Relaxed structures: Si0.15625Ge0.84375/Si0.03125Ge0.96875 on Si0.3125Ge0.6875(001)

Each layer is strained to the substrate's lattice, and an alloy is one quasirandom cell.

Bulk Si0.15625Ge0.84375, strained in its (001) plane (27 Ge and 5 Si atoms), relaxed in r2SCAN+rVV10:
32
Lattice="7.8941 0 0 0 7.8941 0 0 0 11.2734" pbc="T T T"
Ge 3.951 0.004 0.71
Si 7.889 0.009 0.718
Ge 3.952 3.943 0.71
Ge 7.888 3.937 0.717
Ge 1.946 0.006 2.103
Ge 5.947 0.032 2.126
Ge 1.973 3.941 2.126
Ge 5.92 3.916 2.15
Ge 1.96 5.925 3.528
Ge 5.933 5.926 3.528
Ge 1.989 1.969 3.552
Si 5.907 1.969 3.55
Si 3.973 1.969 4.905
Ge 3.947 5.926 4.925
Ge 7.867 1.974 4.954
Ge 7.893 5.921 4.978
Ge 3.952 0.031 6.313
Si 7.891 0.005 6.335
Ge 3.952 3.917 6.313
Si 7.891 3.942 6.335
Ge 1.95 0.008 7.716
Ge 5.945 0.004 7.722
Ge 1.946 3.939 7.722
Ge 5.949 3.943 7.729
Ge 1.964 5.925 9.148
Ge 5.93 5.925 9.148
Ge 1.96 1.969 9.153
Ge 5.934 1.969 9.153
Ge 0 1.945 10.592
Ge 3.947 1.973 10.555
Ge 3.951 5.921 10.561
Ge 7.889 5.947 10.599

Bulk Si0.03125Ge0.96875, strained in its (001) plane (Si0.03125Ge0.96875), relaxed in r2SCAN+rVV10:
{"group": "P-4m2", "cell": {"a": 7.894, "c": 11.378}, "sites": [["Ge", "1a", 0, 0, 0], ["Ge", "1c", 0.5, 0.5, 0.5], ["Ge", "1d", 0, 0, 0.5], ["Ge", "2g", 0, 0.5, 0.5001], ["Ge", "2g", 0, 0.5, 0.9999], ["Ge", "4j", 0, 0.25, 0.8749], ["Ge", "4j", 0, 0.2507, 0.3745], ["Ge", "4k", 0.25, 0.5, 0.625], ["Ge", "4k", 0.2534, 0.5, 0.123], ["Ge", "8l", 0.2505, 0.2506, 0.2495], ["Si", "1b", 0.5, 0.5, 0]]}

A superlattice of the two layers (86 Ge and 10 Si atoms), relaxed in r2SCAN:
96
Lattice="7.8941 0 0 0 7.8941 0 0 0 33.9773" pbc="T T T"
Ge 3.953 0.005 0.715
Si 7.888 0.013 0.714
Ge 3.953 3.942 0.699
Ge 7.887 3.933 0.71
Ge 1.944 0.008 2.1
Ge 5.95 0.035 2.127
Ge 1.973 3.94 2.118
Ge 5.919 3.914 2.145
Ge 1.989 1.97 3.549
Ge 1.959 5.925 3.522
Ge 5.935 5.925 3.524
Si 5.907 1.971 3.55
Si 3.973 1.97 4.902
Ge 3.947 5.926 4.919
Ge 7.868 1.975 4.953
Ge -0.001 5.92 4.975
Ge 3.952 0.031 6.31
Si 7.891 0.005 6.331
Ge 3.952 3.917 6.309
Si 7.891 3.943 6.332
Ge 1.949 0.009 7.714
Ge 5.946 0.004 7.719
Ge 1.945 3.94 7.719
Ge 5.95 3.944 7.724
Ge 1.963 5.924 9.146
Ge 5.931 5.924 9.146
Ge 1.959 1.971 9.151
Ge 5.934 1.971 9.15
Ge 0 1.946 10.593
Ge 3.947 1.976 10.553
Ge 3.952 5.919 10.558
Ge 7.89 5.947 10.6
Ge 3.951 0.004 11.975
Si 7.889 0.009 11.992
Ge 3.952 3.944 11.988
Ge 7.888 3.938 11.996
Ge 1.951 0.006 13.371
Ge 5.942 0.032 13.394
Ge 1.973 3.942 13.407
Ge 5.921 3.917 13.432
Ge 1.993 1.962 14.827
Si 5.904 1.963 14.824
Ge 1.964 5.932 14.805
Ge 5.93 5.933 14.805
Ge 7.866 1.945 16.218
Si 3.975 1.965 16.185
Ge 3.948 5.93 16.21
Ge 7.893 5.949 16.246
Ge 3.954 0.035 17.604
Si 7.89 0.007 17.629
Ge 3.953 3.913 17.588
Ge 7.889 3.939 17.63
Ge 1.952 0.013 19.01
Ge 5.944 0.005 19.022
Ge 1.984 3.933 19.03
Ge 5.912 3.941 19.042
Ge 1.978 5.925 20.438
Ge 1.972 1.969 20.464
Ge 5.923 1.969 20.465
Ge 5.917 5.925 20.453
Ge 0 1.974 21.889
Ge 3.947 1.968 21.887
Ge 0.004 5.92 21.871
Ge 3.944 5.925 21.88
Ge 3.946 3.948 23.311
Ge 0.001 3.951 23.306
Ge 0.001 7.89 23.306
Ge 3.946 7.892 23.312
Ge 1.968 3.948 24.739
Ge 5.926 3.949 24.738
Ge 1.973 7.893 24.735
Ge 5.921 7.892 24.734
Ge 1.968 1.97 26.164
Ge 5.925 1.97 26.163
Ge 1.968 5.923 26.165
Ge 5.925 5.923 26.165
Ge 0 1.947 27.604
Ge 3.946 1.976 27.584
Ge 0 5.947 27.603
Ge 3.946 5.917 27.582
Ge 0 3.948 29.005
Ge 3.945 3.949 29.017
Si 0.001 7.893 28.999
Ge 3.945 7.892 29.002
Ge 5.928 3.948 30.435
Ge 1.965 3.951 30.44
Ge 1.944 7.89 30.401
Ge 5.949 7.892 30.395
Ge 1.964 1.961 31.841
Ge 5.929 1.961 31.839
Ge 5.933 5.933 31.846
Ge 1.961 5.933 31.86
Ge 7.893 1.943 33.279
Ge 3.947 1.964 33.251
Ge 3.954 5.93 33.263
Ge 7.886 5.95 33.306
